Relaxed surfaces of HfCuSi (Pnma)

Miller indices refer to the conventional cell with roughly a = 6.4 Å, b = 3.9 Å, c = 7.2 Å. A slab's termination, or an adsorbate's site, needn't be the most stable one. Unless it was free, the lattice is the bulk crystal's, which may come from another functional.

A (210) slab (20 Cu, 20 Hf and 20 Si atoms), relaxed in r2SCAN:
60
Lattice="7.2169 0 0 0 10.0712 0 0 0 26.4219" pbc="T T F"
Si 4.45 0.35 7.495
Si 6.376 5.385 7.495
Hf 5.777 2.758 7.811
Hf 5.048 7.793 7.811
Cu 4.067 4.886 8.165
Cu 6.759 9.921 8.165
Cu 3.127 2.183 8.39
Cu 0.482 7.219 8.39
Si 0.812 1.721 8.842
Hf 1.339 4.426 8.84
Si 2.796 6.757 8.842
Hf 2.269 9.461 8.84
Si 4.366 3.368 10.009
Si 6.459 8.404 10.009
Hf 4.989 0.725 10.225
Hf 5.836 5.761 10.225
Cu 6.721 2.882 10.531
Cu 4.104 7.918 10.531
Cu 0.52 0.097 10.91
Cu 3.089 5.132 10.91
Hf 2.229 2.28 11.284
Hf 1.379 7.315 11.284
Si 0.753 4.639 11.491
Si 2.856 9.675 11.491
Si 6.485 1.345 12.463
Si 4.341 6.381 12.463
Hf 4.994 3.696 12.66
Hf 5.832 8.732 12.66
Cu 4.16 0.871 13.006
Cu 6.665 5.907 13.006
Cu 0.552 3.065 13.416
Cu 3.057 8.1 13.416
Hf 1.385 0.24 13.762
Hf 2.223 5.276 13.762
Si 2.876 2.591 13.959
Si 0.732 7.626 13.959
Si 6.464 4.333 14.931
Si 4.361 9.368 14.931
Hf 5.838 1.657 15.138
Hf 4.988 6.692 15.138
Cu 4.128 3.84 15.512
Cu 6.697 8.875 15.512
Cu 3.113 1.054 15.891
Cu 0.495 6.09 15.891
Hf 1.38 3.211 16.196
Hf 2.228 8.247 16.196
Si 0.758 0.568 16.413
Si 2.851 5.603 16.413
Si 4.421 2.215 17.58
Hf 5.878 4.546 17.582
Si 6.405 7.251 17.58
Hf 4.948 9.582 17.582
Cu 6.735 1.753 18.031
Cu 4.09 6.789 18.031
Cu 3.15 4.086 18.257
Cu 0.458 9.122 18.257
Hf 2.169 1.179 18.611
Hf 1.44 6.214 18.611
Si 0.841 3.587 18.927
Si 2.767 8.622 18.927

A (001) slab (8 Cu, 8 Hf and 8 Si atoms), relaxed in r2SCAN:
24
Lattice="3.8807 0 0 0 6.418 0 0 0 28.3232" pbc="T T F"
Cu 2.911 2.247 7.581
Si 2.911 4.718 7.719
Hf 0.97 0.076 8.323
Hf 0.97 3.342 9.1
Si 2.911 1.429 9.822
Cu 2.911 5.398 10.05
Cu 0.97 1.078 11.077
Si 0.97 4.996 11.301
Hf 2.911 3.149 11.955
Hf 2.911 6.368 12.78
Si 0.97 1.798 13.426
Cu 0.97 4.303 13.61
Cu 2.911 2.115 14.713
Si 2.911 4.62 14.898
Hf 0.97 0.05 15.543
Hf 0.97 3.269 16.368
Si 2.911 1.422 17.022
Cu 2.911 5.34 17.246
Cu 0.97 1.02 18.273
Si 0.97 4.989 18.501
Hf 2.911 3.076 19.223
Hf 2.911 6.342 20
Si 0.97 1.7 20.604
Cu 0.97 4.171 20.742

A (101) slab (12 Cu, 12 Hf and 12 Si atoms), relaxed in r2SCAN:
36
Lattice="3.8807 0 0 0 9.6579 0 0 0 28.497" pbc="T T F"
Cu 0.97 1.955 7.736
Si 2.911 6.809 7.729
Cu 0.97 5.733 8.329
Si 2.911 0.927 8.518
Hf 2.911 3.748 8.517
Hf 0.97 8.567 8.486
Hf 0.97 1.694 10.414
Si 0.97 4.427 10.351
Hf 2.911 6.431 10.384
Cu 2.911 9.349 10.631
Si 0.97 8.201 11.252
Cu 2.911 3.661 11.401
Cu 0.97 5.992 12.308
Si 2.911 1.467 12.421
Cu 0.97 0.314 13.037
Hf 2.911 7.971 13.285
Hf 0.97 3.213 13.373
Si 2.911 5.225 13.388
Hf 2.911 1.052 15.124
Si 0.97 8.698 15.109
Hf 0.97 5.952 15.212
Cu 2.911 3.951 15.46
Si 0.97 2.798 16.076
Cu 2.911 7.931 16.189
Cu 0.97 0.604 17.096
Si 2.911 5.722 17.245
Cu 0.97 4.574 17.866
Hf 2.911 2.571 18.083
Hf 0.97 7.492 18.113
Si 2.911 9.496 18.146
Hf 0.97 0.517 19.98
Si 0.97 3.339 19.979
Hf 2.911 5.356 20.011
Cu 2.911 8.19 20.168
Cu 2.911 2.31 20.761
Si 0.97 7.114 20.768

A (112) slab (20 Cu, 20 Hf and 20 Si atoms), relaxed in r2SCAN:
60
Lattice="7.5001 0 0 -3.4842 9.8079 0 0 0 26.0832" pbc="T T F"
Si 4.361 7.176 7.53
Si 4.889 0.008 7.639
Cu 6.323 1.859 7.681
Hf -1.079 8.86 7.936
Hf 0.789 4 7.975
Cu 3.536 5.001 7.975
Cu -0.945 6.17 8.256
Si 1.02 1.348 8.481
Hf 3.565 2.233 8.545
Hf 1.72 7.139 8.466
Si 5.667 4.017 8.653
Cu 3.619 9.209 8.658
Si 2.315 4.941 9.977
Cu 0.848 9.582 9.957
Hf 4.452 6.723 10.245
Si -0.447 7.626 10.211
Hf 6.297 1.746 10.303
Cu 1.558 2.749 10.409
Cu 4.465 3.953 10.735
Hf 1.533 0.006 10.936
Hf -0.31 4.935 10.861
Si 2.974 8.88 10.994
Si 3.71 1.761 11.246
Cu 1.681 6.922 11.259
Si 0.298 2.715 12.396
Cu -1.158 7.365 12.426
Si 5.039 5.419 12.592
Hf 2.455 4.454 12.698
Hf 0.818 9.326 12.745
Cu 7.064 0.535 12.864
Cu 2.444 1.714 13.219
Hf 5.206 2.731 13.339
Hf 3.569 7.603 13.385
Si 0.985 6.637 13.491
Cu -0.318 4.692 13.657
Si -1.774 9.342 13.687
Si 5.798 0.488 14.837
Cu 4.343 5.135 14.824
Hf 0.475 2.242 15.147
Si 3.05 3.177 15.089
Hf -1.166 7.122 15.222
Cu 1.559 8.104 15.349
Cu -3.034 9.308 15.674
Hf 3.211 0.503 15.78
Hf 1.572 5.334 15.838
Si -1.029 4.43 15.872
Cu 5.176 2.474 16.127
Si 3.709 7.115 16.106
Cu 2.404 2.847 17.425
Si 0.356 8.04 17.43
Hf 5.943 0.015 17.538
Si 0.988 0.901 17.602
Hf 4.304 4.917 17.617
Cu -0.531 5.887 17.827
Hf -0.397 3.197 18.147
Cu 2.488 7.056 18.109
Hf -2.265 8.057 18.108
Cu 3.185 0.39 18.402
Si 4.619 2.24 18.444
Si 1.663 4.881 18.553

A (013) slab (24 Cu, 24 Hf and 24 Si atoms), relaxed in r2SCAN:
72
Lattice="6.418 0 0 0 13.6975 0 0 0 25.927" pbc="T T F"
Si 1.468 3.634 7.6
Si 1.741 10.482 7.6
Hf 0.054 1.303 7.688
Hf 3.155 8.151 7.688
Cu 0.995 5.943 7.829
Cu 2.214 12.792 7.829
Cu 5.517 3.888 7.935
Si 4.993 6.228 7.875
Cu 4.11 10.737 7.935
Si 4.634 13.077 7.875
Hf 3.271 1.686 8.266
Hf 6.356 8.534 8.266
Hf 3.158 4.811 9.392
Hf 0.051 11.66 9.392
Si 1.412 0.408 9.792
Cu 1.086 2.772 9.85
Si 1.797 7.257 9.792
Cu 2.123 9.621 9.85
Cu 5.319 0.484 9.98
Si 5.01 2.84 9.984
Cu 4.309 7.332 9.98
Si 4.617 9.689 9.984
Hf 6.356 5.279 10.268
Hf 3.271 12.128 10.268
Hf 3.146 1.548 11.58
Hf 0.063 8.397 11.58
Si 1.81 3.978 11.808
Si 1.399 10.827 11.808
Cu 2.154 6.289 11.882
Cu 1.055 13.138 11.882
Cu 4.283 4.08 11.966
Cu 5.344 10.928 11.966
Si 4.637 6.406 12.089
Si 4.99 13.255 12.089
Hf 6.348 1.995 12.287
Hf 3.279 8.843 12.287
Hf 0.07 5.106 13.64
Hf 3.139 11.955 13.64
Si 1.781 0.695 13.838
Si 1.428 7.543 13.838
Cu 4.264 0.811 14.045
Cu 2.135 3.021 13.961
Cu 5.363 7.66 14.045
Cu 1.074 9.87 13.961
Si 4.608 3.123 14.119
Si 5.019 9.972 14.119
Hf 3.272 5.552 14.347
Hf 6.355 12.401 14.347
Hf 0.062 1.822 15.659
Hf 3.147 8.671 15.659
Si 1.408 4.26 15.943
Cu 1.099 6.617 15.947
Si 1.801 11.109 15.943
Cu 2.11 13.466 15.947
Cu 5.332 4.329 16.077
Si 5.006 6.693 16.135
Cu 4.295 11.178 16.077
Si 4.621 13.541 16.135
Hf 3.26 2.289 16.535
Hf 6.367 9.138 16.535
Hf 3.147 5.415 17.661
Hf 0.062 12.264 17.661
Cu 0.901 3.213 17.992
Cu 2.308 10.061 17.992
Si 1.425 0.872 18.052
Cu 5.423 1.157 18.098
Si 1.784 7.721 18.052
Cu 4.204 8.006 18.098
Hf 6.364 5.798 18.239
Hf 3.263 12.647 18.239
Si 4.95 3.467 18.327
Si 4.677 10.316 18.327
